Relaxed structures from a DFT study of Ag at the Σ11 (113)[1-10] symmetric tilt grain boundary in fcc Rh

They can include metastable forms and reference structures, such as a clean host or a free molecule. Learned potentials proposed many of the starting structures, and made any amorphous part.

A periodic cell (AgRh107), relaxed in r2SCAN:
108
Lattice="11.4019 0 0 0 11.4019 0 0 0 11.4019" pbc="T T T"
Rh 3.811 -0.001 0
Ag 7.601 0 0
Rh 11.39 0 0
Rh 1.9 1.9 0
Rh 5.671 1.93 0
Rh 9.53 1.929 0
Rh 0.003 3.804 0
Rh 3.797 3.804 0.001
Rh 7.6 3.789 0
Rh 1.9 5.701 0
Rh 5.701 5.701 0
Rh 9.501 5.7 0
Rh 0.003 7.597 0
Rh 3.796 7.597 0
Rh 7.601 7.612 0
Rh 1.899 9.502 0
Rh 5.671 9.472 0
Rh 9.53 9.472 0
Rh 1.899 0 1.9
Rh 5.672 0 1.929
Rh 9.53 0 1.929
Rh 0.004 1.903 1.903
Rh 3.796 1.902 1.903
Rh 7.6 1.929 1.929
Rh 1.9 3.802 1.902
Rh 5.698 3.804 1.903
Rh 9.503 3.804 1.903
Rh 0.002 5.7 1.902
Rh 3.799 5.701 1.902
Rh 7.601 5.701 1.9
Rh 1.9 7.599 1.902
Rh 5.698 7.597 1.903
Rh 9.504 7.597 1.903
Rh 0.004 9.499 1.903
Rh 3.796 9.499 1.903
Rh 7.601 9.472 1.929
Rh 0.003 -0.001 3.804
Rh 3.796 0 3.805
Rh 7.601 0 3.79
Rh 1.9 1.902 3.803
Rh 5.698 1.902 3.805
Rh 9.503 1.902 3.804
Rh 0 3.801 3.801
Rh 3.8 3.801 3.802
Rh 7.601 3.804 3.805
Rh 1.9 5.701 3.802
Rh 5.699 5.701 3.803
Rh 9.503 5.7 3.803
Rh 0 7.6 3.801
Rh 3.8 7.6 3.801
Rh 7.6 7.597 3.804
Rh 1.9 9.499 3.803
Rh 5.698 9.499 3.804
Rh 9.503 9.499 3.805
Rh 1.9 0 5.701
Rh 5.701 -0.001 5.701
Rh 9.501 0 5.701
Rh 0.001 1.902 5.701
Rh 3.799 1.902 5.701
Rh 7.6 1.9 5.701
Rh 1.9 3.802 5.701
Rh 5.699 3.803 5.701
Rh 9.503 3.802 5.701
Rh 0.001 5.7 5.701
Rh 3.799 5.701 5.701
Rh 7.601 5.701 5.701
Rh 1.9 7.6 5.701
Rh 5.699 7.6 5.701
Rh 9.503 7.599 5.701
Rh 0.001 9.499 5.701
Rh 3.798 9.499 5.701
Rh 7.601 9.502 5.701
Rh 0.003 0 7.597
Rh 3.796 0 7.598
Rh 7.601 0 7.612
Rh 1.9 1.902 7.599
Rh 5.698 1.902 7.597
Rh 9.503 1.902 7.598
Rh 0 3.801 7.601
Rh 3.8 3.801 7.601
Rh 7.601 3.804 7.598
Rh 1.9 5.701 7.6
Rh 5.699 5.701 7.599
Rh 9.503 5.7 7.599
Rh 0 7.6 7.6
Rh 3.8 7.601 7.601
Rh 7.601 7.597 7.598
Rh 1.9 9.499 7.599
Rh 5.698 9.499 7.598
Rh 9.504 9.499 7.597
Rh 1.9 -0.001 9.502
Rh 5.671 0 9.473
Rh 9.53 0 9.473
Rh 0.004 1.902 9.499
Rh 3.796 1.903 9.499
Rh 7.6 1.93 9.473
Rh 1.9 3.803 9.5
Rh 5.698 3.805 9.499
Rh 9.504 3.804 9.499
Rh 0.001 5.701 9.5
Rh 3.798 5.701 9.5
Rh 7.601 5.701 9.502
Rh 1.9 7.599 9.5
Rh 5.698 7.597 9.499
Rh 9.504 7.597 9.499
Rh 0.003 9.499 9.499
Rh 3.796 9.498 9.499
Rh 7.601 9.472 9.473

A periodic cell (AgRh108), relaxed in r2SCAN:
109
Lattice="11.4019 0 0 0 11.4019 0 0 0 11.4019" pbc="T T T"
Ag 0.007 0.02 0.011
Rh 3.83 0.114 0.01
Rh 7.582 0.117 0.009
Rh 5.707 1.937 0.01
Rh 1.93 1.979 0.008
Rh 9.484 1.978 0.012
Rh 0.005 3.802 0.009
Rh 3.867 3.77 0.012
Rh 7.55 3.775 0.01
Rh 2.227 5.655 0.007
Rh 5.707 5.731 0.01
Rh 9.201 5.661 0.01
Rh 0.02 6.453 0.017
Rh 7.556 7.649 0.009
Rh 3.858 7.65 0.01
Rh 11.398 8.629 0.005
Rh 2.169 9.617 0.009
Rh 5.707 9.564 0.009
Rh 9.236 9.623 0.012
Rh 1.945 0.056 1.948
Rh 5.706 0.056 1.92
Rh 9.47 0.055 1.947
Rh 3.82 1.947 1.93
Rh 7.593 1.947 1.931
Rh 0.005 1.979 1.934
Rh 5.708 3.837 1.928
Rh 1.917 3.852 1.922
Rh 9.495 3.85 1.922
Rh 3.846 5.74 1.946
Rh 7.571 5.742 1.945
Rh 1.887 7.638 1.891
Rh 9.524 7.64 1.893
Rh 5.707 7.651 1.927
Rh 3.837 9.554 1.935
Rh 7.574 9.555 1.939
Rh 0 5.658 2.228
Rh 0.006 9.617 2.176
Rh 3.821 0.049 3.824
Rh 0.005 0.114 3.834
Rh 7.593 0.051 3.826
Rh 1.925 1.946 3.825
Rh 5.707 1.949 3.825
Rh 9.488 1.949 3.825
Rh 3.818 3.844 3.823
Rh 7.595 3.844 3.824
Rh 1.941 5.741 3.849
Rh 5.707 5.751 3.815
Rh 3.816 7.652 3.819
Rh 7.596 7.652 3.821
Rh 5.707 9.547 3.813
Rh 1.933 9.555 3.841
Rh 9.48 9.555 3.843
Rh 0.008 3.772 3.87
Rh 9.469 5.743 3.851
Rh 0.006 7.65 3.862
Rh 5.707 0.035 5.711
Rh 1.917 0.054 5.71
Rh 9.498 0.056 5.711
Rh 0.006 1.938 5.711
Rh 3.822 1.949 5.711
Rh 7.593 1.948 5.711
Rh 1.925 3.837 5.711
Rh 9.489 3.839 5.712
Rh 5.707 3.863 5.711
Rh 0.006 5.731 5.711
Rh 3.81 5.752 5.71
Rh 7.603 5.752 5.711
Rh 5.707 7.647 5.711
Rh 1.923 7.651 5.71
Rh 9.491 7.652 5.711
Rh 3.809 9.547 5.71
Rh 7.604 9.546 5.711
Rh 0.006 9.564 5.711
Rh 3.821 0.05 7.597
Rh 7.594 0.05 7.597
Rh 0.006 0.116 7.586
Rh 1.926 1.947 7.597
Rh 5.707 1.948 7.596
Rh 9.489 1.948 7.596
Rh 0.007 3.774 7.554
Rh 3.819 3.844 7.598
Rh 7.595 3.845 7.6
Rh 1.942 5.742 7.573
Rh 9.472 5.743 7.573
Rh 5.707 5.752 7.607
Rh 0.005 7.649 7.56
Rh 3.817 7.652 7.6
Rh 7.598 7.652 7.603
Rh 5.707 9.548 7.608
Rh 1.935 9.554 7.578
Rh 9.482 9.556 7.58
Rh 0.003 5.66 9.201
Rh 0.011 9.621 9.242
Rh 1.944 0.056 9.474
Rh 5.707 0.056 9.502
Rh 9.47 0.054 9.474
Rh 3.821 1.948 9.49
Rh 7.593 1.948 9.492
Rh 0.006 1.978 9.488
Rh 5.708 3.838 9.494
Rh 9.495 3.849 9.499
Rh 1.918 3.852 9.499
Rh 3.847 5.742 9.474
Rh 7.57 5.743 9.478
Rh 1.889 7.639 9.529
Rh 9.527 7.641 9.531
Rh 5.707 7.652 9.495
Rh 3.837 9.554 9.484
Rh 7.575 9.556 9.485

A periodic cell (AgRh167), relaxed in r2SCAN with the first 21 atoms held:
168
Lattice="9.4061 4.4566 0 0 8.9132 0 0 0 27.7499" pbc="T T T"
Rh 1.344 3.24 0
Rh 4.031 3.24 0
Rh 6.719 3.24 0
Rh 0 7.696 0
Rh 2.687 7.696 0
Rh 5.375 7.696 0
Rh 8.062 7.696 0
Rh 0 1.211 1.266
Rh 1.344 5.667 1.266
Rh 4.031 5.668 1.266
Rh 6.719 5.668 1.266
Rh 2.687 10.124 1.266
Rh 5.375 10.124 1.266
Rh 8.062 10.124 1.266
Rh 0 1.211 26.484
Rh 1.344 5.667 26.484
Rh 4.031 5.668 26.484
Rh 6.719 5.668 26.484
Rh 2.687 10.124 26.484
Rh 5.375 10.124 26.484
Rh 8.062 10.124 26.484
Rh 2.686 3.65 2.324
Rh 5.373 3.65 2.323
Rh 1.342 8.107 2.324
Rh 4.029 8.107 2.324
Rh 6.717 8.107 2.325
Rh 9.405 8.107 2.323
Rh 8.06 12.564 2.324
Rh 1.343 1.631 3.506
Rh 2.687 6.087 3.505
Rh 5.375 6.087 3.505
Rh 8.062 6.087 3.506
Rh 4.03 10.544 3.505
Rh 6.718 10.544 3.506
Rh 9.405 10.543 3.505
Rh 1.342 4.054 4.643
Rh 4.03 4.054 4.643
Rh 6.717 4.055 4.641
Rh 2.686 8.511 4.642
Rh 5.375 8.511 4.642
Rh 8.062 8.511 4.642
Rh 9.404 12.968 4.642
Rh 2.685 2.031 5.788
Rh 1.341 6.486 5.786
Rh 4.029 6.487 5.786
Rh 6.717 6.488 5.788
Rh 9.404 6.488 5.788
Rh 5.372 10.945 5.788
Rh 8.059 10.944 5.788
Rh 2.686 4.463 6.933
Rh 5.374 4.463 6.932
Rh 8.063 4.464 6.936
Rh 1.342 8.919 6.93
Rh 4.03 8.92 6.93
Rh 6.715 8.921 6.936
Rh 9.404 8.919 6.932
Rh 1.343 2.439 8.08
Rh 4.03 2.439 8.08
Rh 0 6.895 8.074
Rh 2.687 6.894 8.076
Rh 5.374 6.895 8.074
Rh 8.06 6.897 8.079
Rh 6.719 11.354 8.079
Rh 1.341 4.87 9.22
Rh 4.031 4.87 9.22
Rh 6.717 4.872 9.221
Rh 9.399 4.872 9.218
Rh 2.686 9.326 9.217
Rh 5.378 9.329 9.218
Rh 8.061 9.328 9.222
Rh 2.685 2.836 10.376
Rh 5.375 2.843 10.365
Rh 1.344 7.295 10.357
Rh 4.027 7.295 10.357
Rh 6.712 7.293 10.367
Rh 9.401 7.3 10.364
Rh 8.065 11.749 10.367
Rh 1.325 0.813 11.505
Rh 2.686 5.264 11.535
Rh 5.376 5.281 11.539
Rh 8.062 5.279 11.54
Rh 4.047 9.726 11.505
Rh 6.717 9.736 11.54
Rh 9.402 9.738 11.539
Rh 1.328 3.281 12.604
Rh 4.041 3.282 12.604
Rh 6.72 3.26 12.607
Rh 0.006 7.725 12.608
Rh 2.684 7.666 12.596
Rh 5.363 7.725 12.608
Rh 8.055 7.716 12.607
Rh 1.326 5.683 13.873
Rh 4.04 5.683 13.873
Rh 6.712 5.687 13.873
Rh 9.348 5.688 13.873
Ag 2.684 10.097 13.874
Rh 5.425 10.145 13.874
Rh 8.061 10.143 13.873
Rh 1.327 3.281 15.145
Rh 4.04 3.281 15.146
Rh 6.719 3.26 15.143
Rh 0.005 7.725 15.142
Rh 5.362 7.725 15.142
Rh 8.054 7.716 15.143
Rh 2.684 7.666 15.154
Rh 1.325 0.814 16.244
Rh 2.686 5.265 16.213
Rh 5.376 5.282 16.209
Rh 8.062 5.28 16.208
Rh 4.047 9.727 16.243
Rh 6.717 9.737 16.208
Rh 9.402 9.739 16.21
Rh 2.685 2.836 17.372
Rh 5.375 2.843 17.384
Rh 1.343 7.295 17.391
Rh 4.027 7.295 17.391
Rh 6.711 7.293 17.382
Rh 9.401 7.3 17.384
Rh 8.065 11.749 17.382
Rh 1.34 4.869 18.529
Rh 4.031 4.869 18.529
Rh 6.716 4.871 18.528
Rh 9.399 4.871 18.532
Rh 2.685 9.324 18.532
Rh 5.378 9.327 18.531
Rh 8.061 9.327 18.528
Rh 1.343 2.44 19.669
Rh 4.03 2.44 19.669
Rh 2.686 6.894 19.674
Rh 5.373 6.896 19.676
Rh 8.059 6.898 19.671
Rh 6.719 11.355 19.671
Rh 9.405 11.352 19.676
Rh 2.686 4.463 20.817
Rh 5.374 4.463 20.817
Rh 8.063 4.464 20.813
Rh 1.342 8.919 20.819
Rh 4.029 8.919 20.819
Rh 6.715 8.921 20.813
Rh 9.404 8.919 20.817
Rh 2.685 2.03 21.961
Rh 1.341 6.486 21.964
Rh 4.029 6.486 21.964
Rh 6.717 6.487 21.962
Rh 9.404 6.487 21.962
Rh 5.372 10.944 21.962
Rh 8.059 10.943 21.962
Rh 1.342 4.055 23.107
Rh 4.03 4.055 23.107
Rh 6.716 4.056 23.108
Rh 2.686 8.512 23.107
Rh 5.374 8.512 23.107
Rh 8.061 8.512 23.108
Rh 9.403 12.969 23.107
Rh 1.342 1.631 24.245
Rh 2.686 6.086 24.246
Rh 5.374 6.087 24.245
Rh 8.061 6.087 24.244
Rh 4.03 10.543 24.245
Rh 6.717 10.544 24.244
Rh 9.404 10.543 24.245
Rh 2.686 3.649 25.426
Rh 5.372 3.649 25.428
Rh 1.341 8.106 25.426
Rh 4.029 8.106 25.426
Rh 6.717 8.106 25.426
Rh 9.404 8.106 25.428
Rh 8.06 12.563 25.426

A periodic cell (AgRh167), relaxed in r2SCAN with the first 21 atoms held:
168
Lattice="9.4061 4.4566 0 0 8.9132 0 0 0 27.7499" pbc="T T T"
Rh 1.344 3.24 0
Rh 4.031 3.24 0
Rh 6.719 3.24 0
Rh 0 7.696 0
Rh 2.687 7.696 0
Rh 5.375 7.696 0
Rh 8.062 7.696 0
Rh 0 1.211 1.266
Rh 1.344 5.667 1.266
Rh 4.031 5.668 1.266
Rh 6.719 5.668 1.266
Rh 2.687 10.124 1.266
Rh 5.375 10.124 1.266
Rh 8.062 10.124 1.266
Rh 0 1.211 26.484
Rh 1.344 5.667 26.484
Rh 4.031 5.668 26.484
Rh 6.719 5.668 26.484
Rh 2.687 10.124 26.484
Rh 5.375 10.124 26.484
Rh 8.062 10.124 26.484
Rh 2.686 3.65 2.324
Rh 5.373 3.65 2.325
Rh 1.342 8.106 2.324
Rh 4.03 8.107 2.324
Rh 6.717 8.107 2.325
Rh 9.405 8.107 2.324
Rh 8.061 12.563 2.324
Rh 1.344 1.629 3.505
Rh 0 6.086 3.505
Rh 2.687 6.086 3.505
Rh 5.375 6.086 3.505
Rh 8.061 6.087 3.505
Rh 4.032 10.543 3.504
Rh 6.719 10.543 3.505
Rh 1.343 4.053 4.644
Rh 4.031 4.054 4.642
Rh 6.718 4.054 4.641
Rh -0.001 8.509 4.641
Rh 2.687 8.509 4.641
Rh 5.375 8.51 4.641
Rh 8.062 8.511 4.642
Rh 0 2.028 5.784
Rh 2.685 2.028 5.785
Rh 1.343 6.486 5.787
Rh 4.03 6.485 5.787
Rh 6.72 6.487 5.792
Rh 5.371 10.943 5.792
Rh 8.061 10.942 5.786
Rh 0.001 4.461 6.933
Rh 2.686 4.462 6.934
Rh 5.376 4.463 6.932
Rh 8.064 4.461 6.928
Rh 1.344 8.916 6.931
Rh 4.029 8.918 6.928
Rh 6.717 8.919 6.932
Rh 1.345 2.436 8.08
Rh 4.037 2.436 8.071
Rh 0.001 6.892 8.076
Rh 2.689 6.892 8.076
Rh 5.373 6.895 8.073
Rh 8.058 6.893 8.071
Rh 6.722 11.352 8.073
Rh 0.001 0.413 9.22
Rh 1.344 4.87 9.239
Rh 4.036 4.87 9.222
Rh 6.723 4.865 9.225
Rh 2.686 9.326 9.22
Rh 5.371 9.322 9.225
Rh 8.058 9.327 9.221
Rh 2.706 2.833 10.329
Rh 9.387 7.29 10.329
Rh 5.379 2.836 10.358
Rh 1.344 7.29 10.365
Rh 4.034 7.299 10.359
Rh 6.714 7.293 10.358
Rh 8.059 11.756 10.359
Rh 1.344 0.777 11.525
Rh 2.714 5.306 11.522
Rh 5.382 5.273 11.544
Rh 8.075 5.285 11.548
Rh 4.019 9.742 11.548
Rh 6.712 9.73 11.544
Rh 9.38 9.763 11.522
Ag 1.343 3.26 12.643
Rh 4.071 3.253 12.607
Rh 6.722 3.257 12.607
Rh 2.695 7.711 12.614
Rh 5.37 7.714 12.607
Rh 8.022 7.709 12.606
Rh 9.397 12.168 12.614
Rh 9.39 5.64 13.901
Rh 1.342 5.73 13.905
Rh 4.023 5.666 13.867
Rh 6.715 5.671 13.878
Rh 2.7 10.098 13.9
Rh 5.374 10.128 13.878
Rh 8.066 10.123 13.867
Rh 4.026 3.242 15.141
Rh 6.715 3.242 15.143
Rh 5.375 7.698 15.143
Rh 8.064 7.699 15.141
Rh 1.342 3.241 15.216
Rh 2.696 7.702 15.152
Rh 9.394 12.158 15.152
Rh 1.344 0.806 16.203
Rh -0.001 5.267 16.204
Rh 2.689 5.267 16.204
Rh 5.375 5.263 16.202
Rh 8.058 5.262 16.211
Rh 4.036 9.719 16.211
Rh 6.718 9.72 16.202
Rh 2.695 2.824 17.4
Rh 5.376 2.829 17.386
Rh 1.343 7.283 17.39
Rh 4.035 7.283 17.39
Rh 6.716 7.285 17.386
Rh 9.397 7.281 17.4
Rh 8.057 11.74 17.39
Rh -0.001 0.399 18.53
Rh 1.343 4.86 18.527
Rh 4.032 4.86 18.527
Rh 6.718 4.861 18.528
Rh 2.687 9.313 18.53
Rh 5.375 9.317 18.528
Rh 8.06 9.317 18.527
Rh 1.344 2.428 19.674
Rh 4.032 2.43 19.671
Rh 0 6.886 19.671
Rh 2.688 6.886 19.671
Rh 5.377 6.887 19.672
Rh 8.063 6.887 19.671
Rh 6.718 11.344 19.672
Rh 0 4.455 20.817
Rh 2.686 4.455 20.817
Rh 5.374 4.455 20.818
Rh 8.06 4.455 20.818
Rh 1.343 8.91 20.819
Rh 4.032 8.911 20.818
Rh 6.718 8.911 20.818
Rh 2.687 2.022 21.963
Rh 1.342 6.48 21.962
Rh 4.029 6.479 21.963
Rh 6.716 6.479 21.965
Rh 9.404 6.479 21.963
Rh 5.374 10.936 21.965
Rh 8.061 10.935 21.963
Rh 4.03 4.05 23.107
Rh 6.718 4.05 23.107
Rh 1.343 4.05 23.106
Rh -0.001 8.507 23.107
Rh 2.687 8.507 23.107
Rh 5.374 8.507 23.107
Rh 8.062 8.507 23.107
Rh 1.343 1.626 24.245
Rh -0.001 6.083 24.246
Rh 2.686 6.083 24.245
Rh 5.373 6.082 24.247
Rh 8.062 6.083 24.246
Rh 4.03 10.54 24.246
Rh 6.718 10.539 24.247
Rh 2.686 3.647 25.426
Rh 5.373 3.647 25.427
Rh 1.342 8.104 25.427
Rh 4.029 8.104 25.426
Rh 6.717 8.104 25.426
Rh 9.404 8.104 25.426
Rh 8.06 12.561 25.426

A periodic cell (AgRh167), relaxed in r2SCAN with the first 21 atoms held:
168
Lattice="9.4061 4.4566 0 0 8.9132 0 0 0 27.7499" pbc="T T T"
Rh 1.344 3.24 0
Rh 4.031 3.24 0
Rh 6.719 3.24 0
Rh 0 7.696 0
Rh 2.687 7.696 0
Rh 5.375 7.696 0
Rh 8.062 7.696 0
Rh 0 1.211 1.266
Rh 1.344 5.667 1.266
Rh 4.031 5.668 1.266
Rh 6.719 5.668 1.266
Rh 2.687 10.124 1.266
Rh 5.375 10.124 1.266
Rh 8.062 10.124 1.266
Rh 0 1.211 26.484
Rh 1.344 5.667 26.484
Rh 4.031 5.668 26.484
Rh 6.719 5.668 26.484
Rh 2.687 10.124 26.484
Rh 5.375 10.124 26.484
Rh 8.062 10.124 26.484
Rh 2.686 3.649 2.324
Rh 5.373 3.65 2.324
Rh 1.342 8.106 2.323
Rh 4.031 8.106 2.324
Rh 6.717 8.106 2.324
Rh 9.405 8.106 2.324
Rh 8.06 12.563 2.324
Rh 1.344 1.628 3.505
Rh 0 6.084 3.504
Rh 2.687 6.084 3.504
Rh 5.375 6.085 3.505
Rh 8.062 6.085 3.505
Rh 4.031 10.542 3.505
Rh 6.718 10.542 3.505
Rh 1.343 4.051 4.643
Rh 4.031 4.051 4.642
Rh 6.721 4.052 4.646
Rh 0 8.507 4.64
Rh 2.687 8.506 4.64
Rh 5.372 8.508 4.647
Rh 8.062 8.507 4.642
Rh 0 2.026 5.787
Rh 2.686 2.026 5.788
Rh 1.343 6.48 5.787
Rh 4.029 6.482 5.785
Rh 6.716 6.484 5.787
Rh 5.375 10.941 5.786
Rh 8.062 10.939 5.785
Rh -0.001 4.456 6.931
Rh 2.688 4.456 6.931
Rh 5.373 4.459 6.93
Rh 8.058 4.457 6.928
Rh 1.343 8.912 6.929
Rh 4.036 8.914 6.928
Rh 6.72 8.916 6.931
Rh 1.345 2.433 8.089
Rh 4.037 2.433 8.077
Rh 0.001 6.89 8.076
Rh 2.689 6.89 8.077
Rh 5.374 6.885 8.082
Rh 8.059 6.89 8.077
Rh 6.721 11.342 8.082
Rh 1.344 4.864 9.222
Rh 4.034 4.867 9.222
Rh 6.717 4.864 9.223
Rh 9.389 4.86 9.191
Rh 2.705 9.316 9.192
Rh 5.377 9.321 9.223
Rh 8.06 9.324 9.222
Rh 5.378 2.831 10.365
Rh 2.707 2.858 10.351
Rh 1.344 7.26 10.361
Rh 4.022 7.297 10.37
Rh 6.715 7.288 10.365
Rh 9.386 7.314 10.352
Rh 8.071 11.753 10.37
Rh 2.699 5.264 11.544
Rh 9.396 9.721 11.544
Ag 1.344 0.819 11.552
Rh 5.369 5.264 11.551
Rh 8.022 5.261 11.552
Rh 4.072 9.718 11.552
Rh 6.726 9.72 11.551
Rh 4.022 3.233 12.608
Rh 6.713 3.244 12.614
Rh 1.343 3.298 12.627
Rh 2.711 7.667 12.63
Rh 5.38 7.701 12.614
Rh 8.071 7.689 12.609
Rh 9.382 12.124 12.629
Rh 1.342 5.672 13.88
Rh 4.025 5.671 13.887
Rh 6.717 5.671 13.881
Rh 9.386 5.68 13.925
Rh 2.704 10.137 13.926
Rh 5.373 10.128 13.881
Rh 8.065 10.128 13.887
Rh 1.342 3.235 15.148
Rh 6.718 3.247 15.147
Rh 4.034 3.256 15.144
Rh 0 7.711 15.149
Rh 2.685 7.711 15.149
Rh 5.372 7.703 15.146
Rh 8.057 7.713 15.145
Rh 1.344 0.81 16.214
Rh 0.001 5.267 16.21
Rh 2.687 5.267 16.209
Rh 5.374 5.266 16.207
Rh 8.059 5.268 16.217
Rh 4.036 9.725 16.217
Rh 6.721 9.723 16.206
Rh 2.688 2.831 17.39
Rh 5.375 2.833 17.388
Rh 1.343 7.284 17.389
Rh 4.031 7.285 17.39
Rh 6.717 7.29 17.388
Rh 9.405 7.287 17.391
Rh 8.062 11.742 17.389
Rh 0 0.405 18.531
Rh 1.344 4.863 18.528
Rh 4.031 4.864 18.528
Rh 6.72 4.864 18.525
Rh 2.687 9.319 18.531
Rh 5.373 9.321 18.524
Rh 8.062 9.32 18.528
Rh 1.344 2.433 19.672
Rh 4.032 2.434 19.672
Rh 0 6.889 19.674
Rh 2.688 6.89 19.673
Rh 5.376 6.89 19.672
Rh 8.062 6.89 19.673
Rh 6.719 11.347 19.672
Rh -0.001 4.457 20.818
Rh 2.688 4.457 20.818
Rh 5.374 4.457 20.818
Rh 8.061 4.457 20.818
Rh 1.343 8.913 20.819
Rh 4.032 8.914 20.818
Rh 6.719 8.914 20.818
Rh 2.686 2.025 21.962
Rh 1.342 6.481 21.963
Rh 4.03 6.481 21.963
Rh 6.717 6.482 21.962
Rh 9.404 6.482 21.962
Rh 5.374 10.938 21.963
Rh 8.061 10.938 21.963
Rh 1.343 4.052 23.107
Rh 4.03 4.052 23.108
Rh 6.718 4.052 23.107
Rh 2.687 8.508 23.107
Rh 5.374 8.509 23.107
Rh 8.062 8.508 23.108
Rh 9.405 12.965 23.107
Rh 1.343 1.627 24.245
Rh -0.001 6.084 24.246
Rh 2.687 6.084 24.246
Rh 5.374 6.084 24.245
Rh 8.062 6.084 24.245
Rh 4.031 10.54 24.246
Rh 6.718 10.541 24.245
Rh 2.686 3.648 25.426
Rh 5.373 3.648 25.427
Rh 1.342 8.105 25.426
Rh 4.029 8.105 25.427
Rh 6.717 8.105 25.426
Rh 9.404 8.104 25.426
Rh 8.061 12.561 25.427

A periodic cell (AgRh167), relaxed in r2SCAN with the first 21 atoms held:
168
Lattice="9.4061 4.4566 0 0 8.9132 0 0 0 27.7499" pbc="T T T"
Rh 1.344 3.24 0
Rh 4.031 3.24 0
Rh 6.719 3.24 0
Rh 0 7.696 0
Rh 2.687 7.696 0
Rh 5.375 7.696 0
Rh 8.062 7.696 0
Rh 0 1.211 1.266
Rh 1.344 5.667 1.266
Rh 4.031 5.668 1.266
Rh 6.719 5.668 1.266
Rh 2.687 10.124 1.266
Rh 5.375 10.124 1.266
Rh 8.062 10.124 1.266
Rh 0 1.211 26.484
Rh 1.344 5.667 26.484
Rh 4.031 5.668 26.484
Rh 6.719 5.668 26.484
Rh 2.687 10.124 26.484
Rh 5.375 10.124 26.484
Rh 8.062 10.124 26.484
Rh 2.686 3.65 2.325
Rh 5.373 3.651 2.324
Rh 1.342 8.105 2.323
Rh 4.03 8.105 2.323
Rh 6.718 8.107 2.324
Rh 9.405 8.108 2.324
Rh 8.06 12.564 2.324
Rh 1.343 1.628 3.503
Rh -0.001 6.085 3.505
Rh 2.688 6.085 3.506
Rh 5.375 6.085 3.506
Rh 8.066 6.087 3.509
Rh 4.031 10.541 3.503
Rh 6.714 10.543 3.509
Rh 1.344 4.052 4.644
Rh 4.03 4.052 4.644
Rh 6.72 4.054 4.643
Rh 0 8.509 4.64
Rh 2.687 8.506 4.641
Rh 5.374 8.508 4.64
Rh 8.06 8.511 4.643
Rh 2.686 2.025 5.782
Rh 1.341 6.482 5.787
Rh 4.031 6.482 5.787
Rh 6.717 6.486 5.788
Rh 9.4 6.483 5.784
Rh 5.379 10.94 5.783
Rh 8.062 10.943 5.788
Rh 2.687 4.459 6.947
Rh 5.38 4.461 6.933
Rh 8.066 4.456 6.939
Rh 1.344 8.915 6.93
Rh 4.03 8.915 6.93
Rh 6.715 8.913 6.939
Rh 9.401 8.918 6.933
Rh 1.321 2.428 8.042
Rh 4.055 2.428 8.043
Rh 2.688 6.887 8.08
Rh 5.377 6.896 8.079
Rh 8.062 6.894 8.08
Rh 6.721 11.35 8.08
Rh 9.405 11.353 8.079
Rh 0.01 0.42 9.232
Rh 1.322 4.893 9.212
Rh 4.052 4.894 9.212
Rh 6.722 4.869 9.229
Rh 2.688 9.282 9.212
Rh 5.364 9.334 9.232
Rh 8.059 9.326 9.229
Ag 2.687 2.831 10.352
Rh 5.418 2.833 10.371
Rh 1.337 7.289 10.371
Rh 4.037 7.289 10.371
Rh 6.711 7.291 10.371
Rh 9.361 7.289 10.371
Rh 8.069 11.747 10.371
Rh 1.323 0.789 11.575
Rh 0.009 5.254 11.551
Rh 2.688 5.294 11.576
Rh 5.367 5.254 11.551
Rh 8.059 5.267 11.555
Rh 4.053 9.703 11.575
Rh 6.723 9.724 11.555
Rh 6.722 3.248 12.622
Rh 2.687 7.712 12.617
Rh 5.376 7.699 12.619
Rh 8.057 7.705 12.623
Rh 9.404 12.156 12.619
Rh 1.337 3.261 12.651
Rh 4.038 3.261 12.651
Rh 1.342 5.679 13.887
Rh 4.03 5.678 13.888
Rh 6.713 5.678 13.877
Rh 9.399 5.674 13.885
Rh 2.686 10.129 13.87
Rh 5.378 10.131 13.885
Rh 8.064 10.135 13.876
Rh 2.686 7.703 15.147
Rh 1.34 3.243 15.16
Rh 4.032 3.243 15.16
Rh 6.717 3.246 15.151
Rh 5.376 7.704 15.15
Rh 8.061 7.703 15.151
Rh 9.402 12.16 15.15
Rh 1.342 0.809 16.208
Rh 2.688 5.269 16.209
Rh 5.377 5.266 16.211
Rh 8.061 5.265 16.208
Rh 4.034 9.722 16.208
Rh 6.721 9.722 16.208
Rh 9.405 9.723 16.211
Rh 2.687 2.833 17.381
Rh 5.377 2.828 17.393
Rh 1.343 7.287 17.387
Rh 4.031 7.287 17.387
Rh 6.718 7.286 17.39
Rh 9.403 7.285 17.393
Rh 8.062 11.742 17.39
Rh 0 0.405 18.528
Rh 1.343 4.861 18.528
Rh 4.031 4.862 18.528
Rh 6.719 4.861 18.529
Rh 2.687 9.319 18.527
Rh 5.375 9.318 18.528
Rh 8.062 9.318 18.529
Rh 1.345 2.432 19.672
Rh 4.031 2.432 19.672
Rh 0.001 6.888 19.672
Rh 2.688 6.889 19.671
Rh 5.375 6.888 19.672
Rh 8.062 6.888 19.674
Rh 6.72 11.344 19.674
Rh 0 4.456 20.818
Rh 2.687 4.457 20.817
Rh 5.374 4.456 20.818
Rh 8.062 4.456 20.818
Rh 1.343 8.913 20.817
Rh 4.03 8.913 20.817
Rh 6.718 8.913 20.818
Rh 2.686 2.024 21.962
Rh 1.342 6.481 21.962
Rh 4.029 6.481 21.962
Rh 6.717 6.481 21.963
Rh 9.404 6.48 21.964
Rh 5.374 10.937 21.964
Rh 8.061 10.937 21.963
Rh 1.343 4.051 23.107
Rh 4.03 4.051 23.107
Rh 6.718 4.051 23.107
Rh 0 8.507 23.107
Rh 2.687 8.508 23.107
Rh 5.374 8.508 23.107
Rh 8.062 8.508 23.107
Rh 1.343 1.627 24.246
Rh 0 6.084 24.246
Rh 2.687 6.084 24.245
Rh 5.374 6.083 24.246
Rh 8.062 6.083 24.246
Rh 4.03 10.54 24.246
Rh 6.718 10.54 24.246
Rh 2.686 3.648 25.426
Rh 5.373 3.648 25.427
Rh 1.342 8.105 25.426
Rh 4.029 8.105 25.426
Rh 6.717 8.104 25.427
Rh 9.405 8.104 25.426
Rh 8.06 12.561 25.427
